Relaxed structures from a DFT study of these cases:
- interstitial O in Zr (P63/mmc)
- a neutral Zr vacancy in Zr (P63/mmc)
- O trapped at a vacancy in Zr (P63/mmc)
- O migration by the interstitial mechanism in Zr (P63/mmc)

They can include metastable forms, forms that only their symmetry keeps from distorting, and reference structures, such as a clean host or a free molecule. Many lattices were held, and may come from another functional. Learned potentials proposed many of the starting structures, and made any amorphous part.

A supercell (1 O and 96 Zr atoms), relaxed in r2SCAN:
97
Lattice="12.9792 0 0 -6.4896 11.2403 0 0 0 15.4665" pbc="T T T"
Zr -0.011 1.879 1.277
Zr 3.244 1.864 1.283
Zr 6.497 1.88 1.276
Zr 9.732 1.875 1.287
Zr -1.624 4.684 1.287
Zr 1.623 4.688 1.278
Zr 4.864 4.689 1.28
Zr 8.109 4.685 1.288
Zr -3.247 7.483 1.276
Zr 0.002 7.492 1.28
Zr 3.242 7.496 1.285
Zr 6.485 7.493 1.28
Zr -4.859 10.309 1.284
Zr -1.631 10.308 1.279
Zr 1.624 10.303 1.279
Zr 4.863 10.301 1.278
O 3.244 0.001 2.577
Zr 1.631 0.931 3.875
Zr 4.86 0.931 3.871
Zr 8.115 0.941 3.877
Zr 11.354 0.939 3.876
Zr -0.003 3.748 3.875
Zr 6.493 3.748 3.875
Zr 9.735 3.746 3.871
Zr 3.246 3.756 3.879
Zr -1.624 6.552 3.878
Zr 1.624 6.556 3.868
Zr 4.868 6.557 3.867
Zr 8.113 6.553 3.875
Zr -3.244 9.375 3.871
Zr 0.01 9.361 3.877
Zr 3.246 9.367 3.868
Zr 6.481 9.361 3.879
Zr -0.008 1.877 6.448
Zr 3.244 1.883 6.437
Zr 6.493 1.878 6.448
Zr 1.618 4.686 6.447
Zr 4.867 4.687 6.446
Zr 8.112 4.683 6.449
Zr -3.246 7.487 6.448
Zr -0.001 7.491 6.447
Zr 3.243 7.495 6.441
Zr 6.487 7.492 6.446
Zr -4.877 10.299 6.437
Zr -1.618 10.3 6.434
Zr 1.623 10.306 6.447
Zr 4.863 10.306 6.447
Zr 9.732 1.877 6.451
Zr -1.627 4.682 6.451
Zr 1.624 0.935 9.023
Zr 4.867 0.934 9.021
Zr 8.113 0.936 9.026
Zr 11.358 0.936 9.025
Zr 0.001 3.746 9.026
Zr 3.247 3.743 9.024
Zr 6.489 3.747 9.025
Zr 9.735 3.746 9.024
Zr -1.62 6.555 9.027
Zr 1.625 6.557 9.022
Zr 4.867 6.557 9.024
Zr 8.112 6.556 9.025
Zr -3.243 9.367 9.021
Zr -0.002 9.367 9.022
Zr 3.245 9.365 9.022
Zr 6.493 9.367 9.024
Zr 0.002 1.872 11.6
Zr 3.243 1.872 11.6
Zr 6.486 1.874 11.597
Zr 9.733 1.876 11.599
Zr -1.625 4.682 11.6
Zr 1.62 4.684 11.595
Zr 4.866 4.685 11.596
Zr 8.111 4.683 11.598
Zr -3.247 7.496 11.597
Zr -0.001 7.494 11.596
Zr 3.243 7.495 11.598
Zr 6.489 7.493 11.596
Zr -4.867 10.305 11.6
Zr -1.624 10.304 11.598
Zr 1.62 10.305 11.596
Zr 4.865 10.305 11.595
Zr 1.617 0.939 14.187
Zr 4.877 0.94 14.184
Zr 8.115 0.936 14.174
Zr 11.355 0.936 14.175
Zr 0.001 3.748 14.175
Zr 6.49 3.749 14.175
Zr 9.734 3.747 14.181
Zr 3.246 3.752 14.173
Zr -1.619 6.554 14.175
Zr 1.626 6.557 14.171
Zr 4.865 6.558 14.172
Zr 8.111 6.554 14.175
Zr -3.243 9.357 14.184
Zr 0.008 9.362 14.174
Zr 3.246 9.364 14.17
Zr 6.485 9.363 14.174

A supercell (1 O and 95 Zr atoms), relaxed in r2SCAN:
96
Lattice="12.9792 0 0 -6.4896 11.2403 0 0 0 15.4665" pbc="T T T"
Zr 3.183 1.891 1.301
Zr 6.481 1.875 1.299
Zr 9.746 1.918 1.283
Zr 1.602 4.614 1.294
Zr -1.68 4.676 1.3
Zr 4.855 4.681 1.305
Zr 8.105 4.674 1.292
Zr -3.255 7.488 1.292
Zr -0.005 7.474 1.298
Zr 3.238 7.482 1.299
Zr 6.471 7.498 1.291
Zr -4.901 10.258 1.305
Zr -1.637 10.306 1.299
Zr 1.641 10.314 1.288
Zr 4.916 10.299 1.283
Zr 1.633 0.921 3.844
Zr 11.375 0.946 3.811
Zr -0.002 3.759 3.845
Zr 4.873 0.935 3.869
Zr 8.135 0.939 3.858
Zr 3.222 3.731 3.857
Zr 6.492 3.747 3.873
Zr 9.741 3.748 3.887
Zr 1.628 6.55 3.867
Zr -1.622 6.555 3.87
Zr 4.871 6.553 3.873
Zr 8.109 6.556 3.863
Zr -3.238 9.364 3.872
Zr 0.016 9.368 3.855
Zr 3.264 9.377 3.856
Zr 6.494 9.37 3.886
Zr -0.001 1.874 6.357
Zr 3.235 1.865 6.446
Zr 6.496 1.873 6.443
Zr 9.753 1.862 6.436
Zr 1.611 4.678 6.445
Zr 4.857 4.679 6.438
Zr 8.111 4.686 6.443
Zr -3.249 7.49 6.445
Zr -0.001 7.502 6.446
Zr 3.245 7.5 6.443
Zr 6.489 7.494 6.445
Zr -1.614 10.299 6.446
Zr 1.617 10.301 6.438
Zr 4.865 10.327 6.434
Zr -1.604 4.683 6.452
Zr -4.86 10.318 6.454
Zr 1.606 0.949 9.035
Zr 4.863 0.936 9.025
Zr 8.115 0.929 9.017
Zr 11.379 0.948 9.011
Zr 0.001 3.725 9.035
Zr 3.248 3.745 9.025
Zr 6.494 3.744 9.012
Zr 9.731 3.749 9.015
Zr -1.618 6.556 9.024
Zr 1.622 6.552 9.022
Zr 4.866 6.559 9.014
Zr 8.11 6.555 9.019
Zr -3.24 9.369 9.024
Zr 0.005 9.368 9.017
Zr 3.243 9.37 9.017
Zr 6.491 9.361 9.016
Zr 3.231 1.856 11.622
Zr 6.489 1.877 11.601
Zr 9.733 1.862 11.585
Zr -1.615 4.677 11.606
Zr 1.601 4.682 11.616
Zr 4.88 4.691 11.582
Zr 8.112 4.687 11.592
Zr -3.255 7.489 11.601
Zr -0.005 7.502 11.596
Zr 3.243 7.492 11.604
Zr 6.491 7.496 11.594
Zr -4.871 10.316 11.606
Zr -1.615 10.296 11.598
Zr 1.614 10.3 11.607
Zr 4.855 10.309 11.587
Zr -0.008 1.87 11.682
Zr 3.254 3.75 14.139
Zr 4.868 0.923 14.173
Zr 8.113 0.935 14.185
Zr 11.327 0.918 14.177
Zr 9.722 3.736 14.155
Zr 6.485 3.753 14.166
Zr -1.625 6.546 14.174
Zr 4.873 6.546 14.166
Zr 1.614 6.554 14.174
Zr 8.105 6.551 14.177
Zr -3.252 9.367 14.173
Zr 0.001 9.359 14.189
Zr 3.253 9.361 14.187
Zr 6.479 9.361 14.159
Zr 1.588 0.952 14.258
Zr -0.004 3.708 14.251
O 1.685 2.843 15.392
